Computed properties of Fr4AgBr3 (Cmmm)

Fr4AgBr3 was derived from Fr4AuBr3 (Cmmm; itself a constructed crystal) by replacing Au by Ag.

Structure relaxed by HSE06 in our DFT code. Relaxed separately: r2SCAN (our DFT code) and r2SCAN+SOC (our DFT code).

Computing times, on virtual CPUs of a shared AMD EPYC server
Method | k-points | One run
HSE06 (our DFT code) | 3×3×5 | 2.1 min on 4 CPUs
r2SCAN (our DFT code) | 3×3×5 | 61 s on 1 CPU
r2SCAN+SOC (our DFT code) | 3×3×5 | 63 s on 2 CPUs
MS0 (VASP) | 3×3×5 | not given
r2SCANh (our DFT code) | 2×2×3 | 66 s on 2 CPUs
One run is the wall time to compute the 8-atom cell from scratch, at fixed geometry with those k-points, plus any analysis of its bands, orbitals and charges, which differs between methods. Semilocal runs correct the energies, forces and stresses of r2SCANh (our DFT code) for a coarse k-mesh, and a single run's time leaves them out.

The formation energy's elemental references include the Br2 molecule.

The crystal is orthorhombic (Cmmm). Its primitive cell in JSON:
{"lattice_angstrom": [[5.3817, -7.5819, 0.0], [5.3817, 7.5819, 0.0], [0.0, 0.0, 5.3503]], "species": ["Br", "Br", "Br", "Ag", "Fr", "Fr", "Fr", "Fr"], "fractional": [[0.0, 0.0, 0.5], [0.0, 0.5, 0.0], [0.5, 0.0, 0.0], [0.5, 0.5, 0.5], [0.2413, 0.2413, 0.0], [0.7587, 0.7587, 0.0], [0.7534, 0.2466, 0.5], [0.2466, 0.7534, 0.5]]}

Property | Method and value
Band gap (eV) | HSE06 gives 2.29, r2SCAN gives 2.15, r2SCAN+SOC gives 2.13
Formation energy (eV/atom) | HSE06 gives −1.367, r2SCAN gives −1.475, r2SCAN+SOC gives −1.475
Volume per atom (Å³) | HSE06 gives 54.58, r2SCAN gives 53.19, r2SCAN+SOC gives 52.84
Harmonic-mean electron mass (m_e) | r2SCAN gives 0.517, r2SCAN+SOC gives 0.519
Highest TO phonon at Γ (cm⁻¹) | HSE06 gives 73, r2SCAN gives 76

In HSE06 the gap is indirect.

At 0 K, HSE06 finds no imaginary vibration at the zone centre, though PBEsol in our DFT code finds a vibration that is very soft or unstable.